Relaxed point defects in SrLaGa3O7 (Cmm2)

Each is one defect in a periodic cell, named by the atoms that it adds and removes. Nearby atoms may have rearranged, and its site needn't be the most stable one. Unless it was free, the lattice is the bulk crystal's, which may come from another functional.

One interstitial Cl atom (ClGa12La4O28Sr4, charge -1), loosely relaxed in r2SCAN:
49
Lattice="-5.6973 -5.6859 5.3359 5.6973 -5.6859 5.3359 -5.6973 5.6859 5.3359" pbc="T T T"
Ga -1.656 -0.053 2.659
O 1.314 -3.122 3.429
O -1.516 -3.503 3.731
O -1.517 -0.285 4.441
La -1.922 -5.534 5.301
Sr -0.013 -1.966 5.268
La -3.769 -0.155 5.303
La 1.847 -5.791 5.468
O -5.755 1.491 6.299
O -0.161 -4.229 6.384
O -5.527 -1.458 6.388
O -3.251 -7.019 6.801
O -2.445 1.335 6.801
O 3.438 -7.181 6.873
O -3.286 -4.217 6.926
O -2.398 -1.474 6.925
O -5.791 -5.501 7.072
O 0.098 -0.178 7.071
Ga -4.098 -5.654 7.799
O 2.496 -4.765 7.81
O -8.188 -0.918 7.808
Ga -1.595 -0.031 7.797
Ga 0.044 -7.227 8.104
Ga -8.544 -2.841 8.065
Ga -2.843 -2.844 8.081
Ga -5.729 1.541 8.106
Ga 0.013 -3.998 8.192
Ga -5.701 -1.691 8.195
O -1.304 -8.25 8.76
O -6.865 -2.999 8.805
O 1.169 -2.68 8.798
O 1.526 -7.872 9.069
O -0.051 -5.645 9.077
O -5.636 -0.042 9.077
O -1.491 -3.4 9.18
O -4.197 -2.29 9.18
O -3.933 -5.683 9.603
O -1.759 -0.001 9.601
O -9.873 0.29 9.776
Sr 0.02 -9.403 10.604
Sr -5.565 -3.954 10.663
Sr -0.122 -1.729 10.662
La -1.84 -5.579 10.804
Cl -2.841 -8.528 11.078
O -5.629 -1.489 11.633
O -3.429 -4.189 12.208
Ga -8.542 -2.841 13.142
Ga -4.037 -5.631 13.331
Ga -2.843 -2.843 13.31

One interstitial Cl atom (ClGa12La4O28Sr4, charge +1), loosely relaxed in r2SCAN:
49
Lattice="-5.6973 -5.6859 5.3359 5.6973 -5.6859 5.3359 -5.6973 5.6859 5.3359" pbc="T T T"
Ga -1.557 -0.079 2.549
Ga -2.829 -2.817 2.82
Ga -2.868 2.733 2.868
O 1.439 -3.286 3.719
O -1.482 -3.533 3.851
O -1.649 -0.105 4.345
Sr 0.059 -1.873 5.308
La -3.881 0.043 5.303
La -1.764 -5.68 5.416
Sr -5.561 3.937 5.378
La 1.932 -5.691 5.48
O 0.06 -4.19 6.384
O -5.806 1.513 6.414
O -5.373 -1.737 6.541
O -2.532 1.391 6.809
O 3.514 -7.271 6.924
O -3.254 -7.083 6.938
O -3.039 -4.33 7.012
O -2.695 -1.279 6.961
O -5.649 -5.485 7.061
O 3.073 -4.435 7.141
O -0.097 -0.133 7.1
Ga -4.028 -5.667 7.878
Ga -2.816 -2.774 7.938
Ga -1.734 0.056 7.873
Ga -2.844 2.81 7.956
Ga -0.023 -7.248 8.19
Ga 0.042 -4.049 8.174
Ga -5.684 1.564 8.223
Ga -5.555 -1.785 8.433
O -1.2 -8.514 8.757
O -1.289 -2.994 8.972
O 1.526 -7.733 9.145
O -0.367 -5.645 9.082
O -5.523 -0.079 9.081
O -7.126 -2.397 9.211
O 1.439 -3.472 9.275
O -4.136 -2.633 9.251
O -4.044 -5.684 9.689
O -9.658 -0.024 9.659
O -1.698 0.016 9.68
Sr 0.122 -9.603 10.482
La -2.155 -4.626 10.51
Sr -5.889 -3.906 10.834
Cl -1.524 -7.243 11.728
O -5.617 -1.432 11.714
O -3.533 -7.306 12.351
O -3.504 -4.186 12.403
Ga -4.152 -5.743 13.205

One interstitial Cl atom (ClGa12La4O28Sr4, atomic moments summing to 0.9 μB), loosely relaxed in r2SCAN:
49
Lattice="-5.6973 -5.6859 5.3359 5.6973 -5.6859 5.3359 -5.6973 5.6859 5.3359" pbc="T T T"
Ga -1.534 -0.036 2.628
Ga -2.843 -2.856 2.766
Ga -2.881 2.848 2.863
O 0.96 -2.517 3.01
O -1.536 -3.515 3.868
O -1.642 -0.011 4.424
Sr -0.055 -1.802 5.335
La -1.747 -5.572 5.378
Sr -5.461 -3.868 5.361
La -3.928 -0.102 5.38
La 1.994 -5.771 5.511
O -5.938 1.41 6.335
O 0.053 -4.156 6.448
O -5.666 -1.516 6.443
O -3.273 -4.246 6.882
O -2.394 -1.481 6.879
O 3.428 -7.177 7.01
O -2.725 -6.882 7.122
O -5.638 -5.631 7.072
O -0.099 0.08 7.061
O 3.14 -4.375 7.214
O -2.995 1.169 7.164
Ga -3.993 -5.706 7.871
Ga -1.728 -0.03 7.876
Ga -2.961 2.848 7.875
Ga -2.844 -2.86 8.011
Ga 0.062 -7.327 8.108
Ga -5.763 1.689 8.116
Ga -0.029 -4.107 8.262
Ga -5.64 -1.538 8.253
O -1.035 -8.818 8.36
O -0.245 -5.802 9.066
O -1.479 -3.361 9.139
O -4.219 -2.342 9.121
O -5.433 0.142 9.082
O 1.511 -7.877 9.167
O -7.131 -2.204 9.176
O 1.405 -3.424 9.259
O -4.03 -5.536 9.673
O -1.668 -0.178 9.679
O -9.711 -0.009 9.727
Cl -2.493 -8.485 10.22
Sr -5.609 -3.817 10.637
Sr -0.101 -1.884 10.735
La -1.978 -5.575 10.827
O -5.468 -1.465 11.663
O -3.402 -4.225 12.341
O -3.352 -7.095 12.442
Ga -4.19 -5.662 13.272
